Relaxed structures: P63/mmc La(0001) on Fm-3m TaC(100)

5 cells of La(0001) on 6 of TaC(100), with [1-100] along [011]; the film is strained by +0.8% and −3.0% in the plane and +1.3% along its normal. The learned potential PET-MAD placed the film on the substrate, for up to three pairs of terminations. DFT then relaxed up to 6 Å on each side of the interface, with the rest of the substrate held and the rest of the film rigid, and the same atoms of each slab alone.

The interface (C36La20Ta36), relaxed in r2SCAN+rVV10:
92
Lattice="-6.3008 0 0 -3.1504 -9.4512 0 0 0 35.84" pbc="T T F"
C -9.447 -9.448 6.67
C -6.297 -9.448 6.67
C -6.297 -6.298 6.67
C -3.147 -6.298 6.67
C -6.297 -3.148 6.67
C -3.147 -3.148 6.67
Ta -7.872 -7.872 6.892
Ta -4.721 -7.872 6.892
Ta -7.872 -4.722 6.892
Ta -4.721 -4.722 6.892
Ta -4.721 -1.571 6.892
Ta -1.571 -1.571 6.892
C -7.875 -7.875 8.951
C -4.725 -7.875 8.951
Ta -6.3 -6.301 9.029
Ta -3.15 -6.301 9.029
C -4.725 -4.725 8.951
C -1.575 -4.725 8.951
Ta -6.3 -3.151 9.029
Ta -3.15 -3.151 9.029
C -4.725 -1.575 8.951
C -1.575 -1.575 8.951
Ta -3.15 0 9.029
Ta 0 0 9.029
Ta -7.876 -7.876 11.201
Ta -4.726 -7.876 11.201
C -6.301 -6.301 11.201
C -3.15 -6.301 11.201
Ta -4.726 -4.726 11.201
Ta -1.575 -4.726 11.201
C -6.301 -3.15 11.201
C -3.15 -3.15 11.201
Ta -4.726 -1.575 11.201
Ta -1.575 -1.575 11.201
C -3.15 0 11.201
C 0 0 11.201
C -7.874 -7.879 13.41
C -4.728 -7.873 13.406
Ta -6.303 -6.301 13.45
Ta -3.15 -6.302 13.446
C -7.874 -4.73 13.405
C -4.727 -4.725 13.412
C -4.724 -1.576 13.415
C -1.576 -1.576 13.404
Ta -3.155 -9.447 13.453
Ta -3.141 -3.158 13.454
Ta -6.308 -3.146 13.455
Ta -3.144 -0.005 13.452
Ta -7.883 -7.876 15.634
Ta -4.72 -7.882 15.628
Ta -4.727 -4.724 15.63
Ta -1.576 -4.724 15.627
Ta -4.726 -1.578 15.624
Ta -1.571 -1.578 15.623
C -6.301 -6.304 15.662
C -3.151 -6.301 15.661
C -6.3 -3.153 15.654
C -3.149 -3.15 15.655
C -6.3 -0.003 15.655
C -3.149 -0.002 15.654
Ta -6.3 -3.155 17.747
Ta -3.144 -3.15 17.747
Ta -6.296 -0.008 17.749
Ta -3.146 -0.002 17.745
Ta -6.304 -6.308 17.754
Ta -3.156 -6.297 17.759
C -4.724 -7.869 17.938
C -7.874 -4.734 17.944
C -1.575 -1.576 17.942
C -7.875 -7.887 17.979
C -4.725 -4.721 18.01
C -4.725 -1.579 18.101
La -1.585 -1.526 20.524
La -7.829 -8.765 20.578
La -4.669 -7.451 20.56
La -7.823 -5.051 20.56
La -4.694 -3.574 20.593
La -5.994 -5.129 23.511
La -6.014 -8.773 23.672
La -2.852 -3.04 23.66
La -5.936 -1.292 23.652
La -2.852 -6.796 23.755
La -3.354 -8.935 26.725
La -6.505 -7.045 26.725
La -3.354 -5.155 26.725
La -6.505 -3.265 26.725
La -3.354 -1.375 26.725
La -5.408 -8.932 29.533
La -8.558 -7.042 29.533
La -5.408 -5.151 29.533
La -2.258 -3.261 29.533
La -5.408 -1.371 29.533

The strained slab of P63/mmc La(0001) alone (La20), relaxed in r2SCAN+rVV10:
20
Lattice="-6.3008 0 0 -3.1504 -9.4512 0 0 0 22.4" pbc="T T F"
La -5.543 -8.185 6.846
La -5.506 -4.431 6.827
La -5.487 -0.662 6.826
La -2.391 -6.365 6.859
La -2.395 -2.559 6.85
La -1.182 -0.72 9.643
La -7.495 -8.299 9.697
La -4.339 -6.392 9.69
La -7.479 -4.519 9.659
La -4.347 -2.612 9.704
La -3.696 -8.232 12.724
La -6.846 -6.342 12.724
La -3.696 -4.452 12.724
La -6.846 -2.561 12.724
La -3.696 -0.671 12.724
La -5.75 -8.228 15.532
La -2.599 -6.338 15.532
La -5.75 -4.448 15.532
La -2.599 -2.558 15.532
La -5.75 -0.667 15.532
